Relaxed structures: amorphous B77C23 at 1.886 g/cm³

A learned potential made each cell by melting and quenching, and DFT then relaxed it at 0 K.

A cell of the glass, at a fixed density (B76C23), relaxed in r2SCAN+rVV10:
99
Lattice="9.8873 0 0 0 9.8873 0 0 0 9.8873" pbc="T T T"
B 2.153 3.983 0.185
B 7.758 6.105 0.219
C 2.536 9.079 0.2
B 6.717 2.595 0.344
B 0.423 1.186 0.432
B 6.05 8.068 0.518
B 6.38 4.918 0.638
B 9.539 5.371 0.608
B 9.671 9.182 0.626
B 1.158 2.859 0.911
B 8.228 2.811 1.215
B 2.859 2.996 1.26
C 5.028 7.364 1.334
B 0.91 6.408 1.384
C 6.926 3.503 1.539
B 9.716 3.819 1.515
B 8.969 6.633 1.562
B 6.172 6.252 1.671
B 2.896 8.898 1.709
B 9.809 2.109 1.841
B 0 8.03 1.802
C 4.146 8.1 2.208
B 9.731 5.276 2.387
B 6.197 4.517 2.494
B 1.506 7.524 2.524
B 2.773 2.139 2.713
B 2.469 0.451 2.808
B 1.352 5.769 3.048
C 6.811 6.012 3.045
B 1.018 1.673 3.113
B 3.48 3.751 3.146
B 8.335 6.2 3.216
C 4.945 4.137 3.352
B 0.35 8.643 3.453
B 2.423 8.685 3.46
C 3.944 8.04 3.612
C 1.177 0.117 3.716
C 2.258 4.65 3.743
B 2.018 3.096 3.929
B 5.803 6.241 4.229
B 1.262 7.264 4.209
C 4.504 7.09 4.443
C 8.761 6.779 4.618
C 9.644 7.894 4.744
B 5.328 4.479 4.769
B 1.182 0.777 5.147
B 2.545 5.18 5.218
B 1.698 2.353 5.352
B 6.547 5.55 5.625
B 3.69 6.49 5.633
B 1.975 6.795 5.623
C 8.168 6.033 5.79
B 3.977 4.807 6.081
B 9.321 4.941 6.249
B 0.171 8.441 6.167
B 1.111 5.367 6.314
B 5.585 4.359 6.388
C 0.918 9.789 6.395
B 5.043 6.005 6.75
B 2.414 4.355 6.842
C 1.727 2.918 6.86
C 3.619 0.871 6.976
C 8.937 3.622 6.995
B 2.417 9.744 7.024
B 2.811 1.977 7.083
B 2.829 7.236 7.079
B 1.087 6.835 7.17
B 8.43 6.829 7.207
B 0.242 2.634 7.302
C 9.685 7.685 7.515
B 4.418 9.625 7.515
B 0.21 0.423 7.725
C 3.23 8.531 7.742
B 6.031 3.718 7.834
B 7.711 3.528 7.966
B 2 5.779 8.03
C 5.861 9.439 7.983
C 6.795 0.568 8.08
B 5.476 6.379 8.315
B 7.291 6.739 8.447
B 6.555 2.132 8.462
B 8.269 0.34 8.618
B 9.326 3.387 8.602
B 6.069 8.014 8.649
B 9.737 8.835 8.642
B 9.614 1.677 8.734
B 6.784 5.134 8.838
B 3.073 4.969 9.018
B 5.176 2.952 9.118
B 5.107 4.787 9.242
C 3.393 8.421 9.215
B 8.16 2.328 9.324
B 4.612 7.538 9.607
B 0.405 4.103 9.698
B 1.443 5.544 9.721
C 8.45 9.11 9.656
B 1.163 9.632 9.65
B 3.797 3.575 9.758
B 7.519 7.889 9.758

A cell of the glass, at a fixed density (B78C23), relaxed in r2SCAN+rVV10:
101
Lattice="9.9518 0 0 0 9.9518 0 0 0 9.9518" pbc="T T T"
B 6.594 4.327 0.118
B 4.295 5.643 0.107
B 6.141 6.332 0.333
B 4.389 1.618 0.432
B 2.646 2.14 0.411
C 0.293 4.072 0.557
B 7.314 0.603 0.835
B 1.389 6.847 0.798
B 6.192 9.084 0.823
B 1.906 0.552 0.898
B 2.854 8.914 0.916
B 7.921 8.883 0.932
B 5.51 0.742 1.38
B 4.806 6.369 1.677
B 3.152 1.362 1.78
B 6.954 4.656 1.865
B 4.088 7.947 1.859
B 6.588 6.437 2.041
C 9.936 4.165 2.057
B 4.111 4.824 2.134
B 5.528 3.763 2.244
B 6.93 8.135 2.271
B 7.767 9.697 2.35
B 6.89 1.266 2.361
C 1.592 7.01 2.386
B 5.35 9.003 2.361
B 2.143 9.912 2.37
B 2.535 8.205 2.668
B 7.094 3.047 2.828
B 8.505 4.245 2.77
B 5.616 5.354 2.921
B 5.594 2.201 2.955
C 1.019 4.464 3.046
B 2.595 4.8 2.993
B 3.201 1.017 3.406
B 1.41 6.076 3.607
B 6.598 9.39 3.567
B 4.137 8.294 3.694
B 2.71 9.394 3.878
B 7.865 3.18 4.33
B 1.994 3.663 4.329
C 8.593 4.67 4.345
B 4.758 1.736 4.385
B 3.005 2.332 4.398
B 0.227 4.903 4.492
B 5.865 5.582 4.576
B 2.804 5.357 4.699
B 3.889 0.008 4.804
B 4.851 7.259 4.989
C 7.361 5.176 5.196
C 6.715 9.396 5.166
C 4.227 5.841 5.291
B 5.394 0.36 5.487
C 7.941 2.099 5.538
B 1.331 5.958 5.495
C 1.514 4.397 5.595
B 7.735 0.465 5.832
B 6.272 7.921 5.783
B 3.862 2.418 5.876
B 5.438 1.882 6.174
B 6.525 4.37 6.353
B 4.784 4.89 6.448
B 3.997 0.682 6.597
C 6.755 2.767 6.631
B 8.708 2.641 6.742
C 4.104 3.545 6.82
B 7.617 5.712 6.798
B 4.291 6.531 6.87
C 1.359 6.548 7.041
C 6.945 7.178 7.032
B 1.106 3.881 7.059
C 9.473 3.936 7.117
C 8.567 0.185 7.208
C 8.978 5.191 7.424
B 5.867 5.668 7.632
B 9.2 8.803 7.605
B 2.783 6.783 7.828
B 0.626 7.74 7.877
C 8.691 1.41 7.99
B 7.425 2.534 8.095
B 3.428 3.123 8.113
B 0.151 6.023 8.146
B 7.714 7.906 8.136
B 3.377 0.552 8.239
C 2.01 3.728 8.312
B 1.775 5.355 8.294
C 3.722 1.902 9.059
C 9.615 1.661 9.185
C 5.616 5.279 9.203
B 2.275 9.576 9.246
C 7.603 3.263 9.422
B 1.883 7.886 9.414
B 0.939 0.81 9.523
B 2.695 6.195 9.54
B 0.147 7.202 9.52
B 9.196 3.172 9.684
B 8.612 7.98 9.658
B 8.057 1.698 9.79
B 1.581 3.359 9.837
B 0.798 5.512 9.818
B 6.92 7.796 9.832

A cell of the glass, at a fixed density (B76C23), relaxed in r2SCAN+rVV10:
99
Lattice="9.8873 0 0 0 9.8873 0 0 0 9.8873" pbc="T T T"
B 2.923 2.866 0.016
B 4.289 8.291 0.26
B 2.47 6.109 0.365
B 1.903 8.428 0.636
B 3.363 4.769 0.713
B 7.604 9.463 0.839
B 5.306 1.376 0.917
C 9.063 8.661 0.973
B 4.442 2.825 1.072
B 0.977 6.032 1.109
B 2.39 0.097 1.183
B 7.181 1.271 1.329
C 4.565 4.285 1.481
B 4.213 0.143 1.593
B 2.985 3.462 1.723
B 8.769 7.312 1.759
C 4.852 8.373 1.777
B 6.474 8.351 1.838
B 7.443 2.769 1.895
C 9.84 6.151 2.122
B 9.788 9.085 2.342
C 7.353 7.216 2.422
B 1.678 8.883 2.455
B 7.228 0.01 2.621
B 6.096 1.489 2.695
B 5.504 4.635 2.693
B 7.274 4.135 2.821
B 2.96 0.258 2.875
C 2.443 7.466 2.931
B 6.786 5.877 3.039
B 4.095 7.379 3
C 2.352 3.07 3.089
B 1.462 6.307 3.106
B 4.524 9.265 3.123
C 8.684 9.528 3.357
B 6.103 3.066 3.544
B 9.547 5.501 3.506
C 5.784 0.221 3.627
B 2.647 1.65 3.702
B 7.83 8.209 3.718
B 5.153 5.997 3.802
B 1.17 3.703 3.919
B 3.011 8.621 3.909
B 8.022 5.117 4.1
B 4.759 4.083 4.241
C 1.075 5.278 4.177
B 3.299 3.244 4.377
B 9.239 0.353 4.542
B 7.637 3.428 4.519
C 0.311 2.578 4.652
B 6.788 6.243 4.803
C 8.828 2.403 4.935
B 1.259 1.393 4.981
B 5.746 0.372 5.207
C 7.478 7.71 5.239
B 6.053 3.339 5.288
B 2.971 1.849 5.373
B 5.47 5.083 5.445
C 0.71 0.062 5.505
B 7.196 4.685 5.679
B 1.287 5.72 5.682
C 8.466 1.22 5.765
B 3.181 8.72 5.751
B 1.457 8.563 5.857
B 6.463 8.821 6.038
B 8.934 7.738 6.123
B 4.282 0.946 6.158
C 0.599 7.09 6.213
B 4.712 9.099 6.178
C 9.391 0.252 6.259
B 7.064 0.755 6.257
B 5.778 1.934 6.253
B 2.553 3.248 6.288
C 2.175 4.689 6.543
B 4.653 5.5 6.948
B 6.451 5.519 6.866
B 2.928 1.715 7.139
C 8.918 9.077 7.17
C 3.378 4.589 7.283
B 2.251 8.881 7.526
B 7.383 9.397 7.566
B 4.75 1.796 7.727
B 5.608 6.644 7.685
B 3.98 6.81 7.687
B 1.211 7.475 7.67
B 6.404 1.07 7.79
B 5.739 8.358 7.76
B 3.533 3.181 8.094
B 2.254 0.548 8.179
C 2.693 7.424 8.249
B 0.243 8.829 8.174
C 5.095 9.051 9.04
B 5.269 0.724 9.08
B 6.674 9.394 9.191
B 4.459 2.199 9.393
B 1.456 9.846 9.578
B 2.167 1.379 9.811
C 2.98 7.516 9.786
B 0.328 8.52 9.806

A cell of the glass, at a fixed density (B78C23), relaxed in r2SCAN+rVV10:
101
Lattice="9.9518 0 0 0 9.9518 0 0 0 9.9518" pbc="T T T"
B 3.128 1.789 0.092
B 2.156 0.064 0.307
B 6.897 2.725 0.493
C 4.022 4.561 0.513
C 7.655 1.175 0.667
B 4.918 5.823 0.76
B 4.292 3.078 0.917
B 9.045 6.463 1.032
B 0.189 7.893 1.027
B 8.563 2.466 1.177
C 4.429 7.56 1.413
C 5.707 2.796 1.536
B 1.808 8.721 1.533
B 8.522 7.879 1.761
B 7.4 0.291 2.035
C 7.277 8.698 2.228
B 5.27 6.409 2.257
B 3.116 7.764 2.3
B 5.737 8.174 2.345
B 9.817 6.654 2.437
B 0.196 8.376 2.556
B 8.349 2.559 2.9
B 6.398 2.623 2.959
B 1.462 9.446 3.012
C 7.398 1.266 3.214
B 4.248 5.971 3.747
B 5.745 6.957 3.75
C 3.062 7.151 3.748
B 7.366 3.936 3.795
C 5.345 8.613 3.833
B 0.388 5.919 3.856
B 6.964 8.337 3.898
B 0.264 9.081 4.116
B 6.115 1.327 4.289
C 8.861 3.128 4.321
C 1.442 0.089 4.382
C 3.766 4.668 4.459
B 1.821 6.56 4.547
B 5.928 3.02 4.62
C 9.922 4.152 4.637
B 4.309 7.622 4.603
B 5.184 9.928 4.68
B 7.718 0.764 4.765
C 4.392 3.486 4.827
B 2.239 4.908 4.833
C 7.619 5.165 4.859
B 8.145 9.024 4.917
B 6.658 6.337 5.04
C 1.249 3.77 5.082
B 9.152 5.477 5.1
B 2.375 0.958 5.221
B 0.163 6.94 5.332
B 7.491 3.591 5.392
C 9.489 8.45 5.375
B 8.707 2.153 5.6
B 3.537 2.399 5.65
B 3.873 0.543 5.845
B 6.864 2 5.81
B 1.72 2.467 5.758
B 0.517 9.619 5.8
B 1.648 6.391 6.21
C 4.736 7.578 6.182
C 5.998 6.776 6.383
B 0.171 1.764 6.527
B 4.928 9.192 6.473
B 9.925 5.923 6.761
B 4.462 1.816 7.026
B 3.629 7.224 7.055
C 6.089 1.594 7.17
B 2.94 2.879 7.24
B 0.702 0.336 7.295
B 6.092 9.949 7.423
B 3.85 0.146 7.554
C 2.376 6.8 7.564
B 1.505 5.363 7.743
B 6.593 6.378 7.721
B 6.606 2.571 8.103
C 2.357 4.064 8.164
B 8.292 6.296 8.246
B 3.408 1.594 8.324
B 0.389 1.635 8.364
B 0.003 5.905 8.421
B 1.343 7.097 8.623
B 1.996 2.545 8.71
C 6.634 9.207 8.709
B 7.082 7.662 8.781
B 7.038 5.131 8.867
B 0.949 9.943 8.938
C 7.074 3.549 9.007
B 4.912 9.13 9.048
B 3.677 0.252 9.315
B 3.194 4.352 9.338
B 6.062 6.43 9.459
B 7.249 0.247 9.592
B 8.909 5.312 9.674
B 1.192 8.448 9.709
B 9.636 2.093 9.848
B 8.451 3.634 9.812
B 1.257 1.513 9.948
B 7.745 6.621 9.945
B 4.833 7.621 9.885

A cell of the glass, at a fixed density (B76C23), relaxed in r2SCAN+rVV10:
99
Lattice="9.8873 0 0 0 9.8873 0 0 0 9.8873" pbc="T T T"
B 7.073 5.039 0.025
B 0.106 9.761 0.255
C 9.07 8.458 0.506
B 6.693 2.203 0.629
C 4.985 2.259 0.676
C 0.634 5.95 0.694
B 7.904 3.61 0.78
B 9.657 3.676 0.932
B 8.069 9.783 0.979
B 0.874 2.36 1.086
B 0.456 7.504 1.132
C 2.446 3.121 1.294
C 0.312 0.914 1.397
B 8.066 8.233 1.725
B 3.979 2.908 1.757
B 7 4.754 1.775
C 0.256 5.034 1.763
B 1.205 3.708 2.144
B 8.84 1.038 2.224
B 7.248 3.058 2.251
B 1.104 8.356 2.398
B 7.732 9.608 2.63
B 1.02 0.22 2.695
B 8.205 7.024 2.742
B 9.362 5.676 3
C 8.259 2.187 3.07
B 6.337 4.358 3.199
B 4.692 3.632 3.318
B 0.111 7.246 3.326
B 7.486 5.708 3.481
B 8.644 8.497 3.578
B 1.305 3.087 3.775
B 1.503 1.36 3.866
B 0.536 8.773 3.92
B 7.273 7.452 4.174
C 8.742 2.419 4.337
B 7.265 9.386 4.269
B 8.705 5.171 4.581
B 0.369 5.825 4.577
B 4.486 0.882 4.73
B 4.609 2.492 4.802
C 4.185 3.967 4.81
B 7.038 4.664 4.825
B 2.905 1.455 4.895
B 0.196 1.937 4.911
B 1.393 4.2 5.042
B 2.79 3.259 5.073
B 5.698 9.765 5.099
B 8.437 3.631 5.276
B 6.329 8.144 5.364
C 0.909 9.048 5.431
B 1.46 0.668 5.521
B 7.137 0.494 5.78
B 4.782 5.114 5.771
B 5.623 1.427 5.979
B 1.468 5.68 5.967
B 0.354 3.282 6.141
B 9.795 6.604 6.061
C 6.261 4.904 6.21
C 4.09 6.478 6.256
C 2.706 6.63 6.296
B 2.34 2.014 6.448
B 7.169 3.582 6.432
C 0.409 8.128 6.409
B 0.601 1.727 6.634
B 2.162 7.986 6.822
B 7.016 6.084 6.873
C 6.586 7.57 6.888
B 4.995 7.695 6.927
B 8.931 3.966 6.995
B 6.888 1.831 7.078
B 7.95 0.281 7.264
B 8.602 5.69 7.319
B 0.315 5.399 7.383
B 3.451 1.853 7.693
B 7.553 8.53 7.744
C 2.927 8.971 7.732
B 9.618 0.86 7.817
B 5.217 1.686 7.783
C 4.322 8.911 7.778
B 9.816 8.572 7.853
B 7.783 3.093 8.012
B 9.596 2.651 8.151
B 2.123 0.141 8.54
B 8.206 1.456 8.525
C 5.094 0.036 8.61
B 9.455 6.238 8.714
C 0.607 9.727 8.697
B 6.637 0.101 8.751
B 7.83 6.179 8.915
B 8.664 7.769 8.976
C 2.852 1.426 9.093
B 5.533 2.799 9.224
C 6.965 3.562 9.284
B 0.684 5.009 9.325
C 0.616 3.323 9.358
B 4.323 1.112 9.544
B 2.112 2.652 9.747
C 7.436 0.928 9.848

A cell of the glass, at a fixed density (B78C23), relaxed in r2SCAN+rVV10:
101
Lattice="9.9518 0 0 0 9.9518 0 0 0 9.9518" pbc="T T T"
B 1.772 0.465 0.096
C 3.352 4.857 0.101
B 8.71 7.709 0.158
B 1.52 2.425 0.361
B 7.679 6.242 0.351
C 9.026 0.319 0.549
B 7.81 9.211 0.497
C 0.313 7.813 0.619
B 0.419 9.44 0.565
C 3.323 0.706 0.651
B 0.289 1.357 0.739
B 3.268 2.281 0.948
B 5.993 6.882 0.854
B 6.164 8.72 1
B 3.931 5.213 1.439
B 7.517 7.585 1.451
C 4.783 6.432 1.743
B 3.796 0.212 2.099
C 3.794 2.811 2.274
B 0.208 7.785 2.314
B 5.24 9.394 2.28
C 3.869 4.179 2.665
B 8.427 7.267 2.958
B 4.457 7.183 3.05
B 4.003 1.603 3.153
B 3.866 8.886 3.285
C 0.367 9.008 3.432
B 2.863 0.406 3.686
B 7.087 6.922 3.738
B 9.905 6.623 3.775
B 1.312 7.537 3.767
B 8.707 8.705 3.95
B 1.161 0.313 4.043
C 4.004 4.568 4.013
B 5.461 8.867 3.98
B 2.989 7.461 4.091
C 5.691 7.194 4.189
B 4.139 6.083 4.43
B 8.483 6.136 4.396
B 3.93 1.556 4.846
B 0.159 8.207 4.85
C 7.848 9.734 4.794
C 6.421 9.844 4.759
B 3.742 8.971 4.949
B 4.165 3.446 5.113
C 0.482 0.984 5.317
B 5.495 0.912 5.548
C 5.15 6.891 5.554
B 8.8 0.784 5.684
B 3.656 7.317 5.745
B 2.824 2.495 5.836
B 8.651 8.702 5.863
C 1.257 2.17 6.048
B 7.875 5.775 6.031
B 3.961 0.278 6.098
C 5.405 3.703 6.087
B 0.366 9.434 6.097
B 6.185 2.276 6.514
B 6.446 4.84 6.483
B 6.262 6.577 6.613
B 7.962 1.937 6.7
B 7.88 7.391 6.833
B 3.778 3.805 6.877
B 0.446 3.111 7.071
B 2.929 6.627 7.108
B 5.251 0.751 7.181
C 2.92 5.083 7.332
C 8.829 3.124 7.367
B 8.048 4.504 7.398
B 1.819 1.76 7.507
C 0.838 8.995 7.544
B 9.196 9.158 7.537
B 8.885 6.023 7.622
B 3.281 0.76 7.717
B 5.435 3.435 7.693
B 1.435 4.846 7.716
B 1.261 7.52 7.738
C 0.483 6.154 7.953
B 3.358 2.553 8.132
B 6.56 7.795 8.127
B 6.709 1.962 8.224
B 6.311 4.815 8.202
B 1.671 0.162 8.262
C 8.226 2.146 8.398
B 1.639 3.108 8.588
C 5.774 0.765 8.692
B 7.978 7.016 8.685
C 2.572 7.219 8.711
B 8.032 8.757 8.722
B 2.969 5.657 8.86
B 0.865 1.572 8.971
B 7.794 5.292 8.977
B 4.279 1.181 9.14
B 6.312 6.36 9.101
B 3.689 8.185 9.167
B 6.412 9.343 9.217
B 3.173 9.766 9.232
B 9.132 1.297 9.278
B 1.138 6.98 9.416
B 5.332 7.89 9.461
B 2.84 3.448 9.727
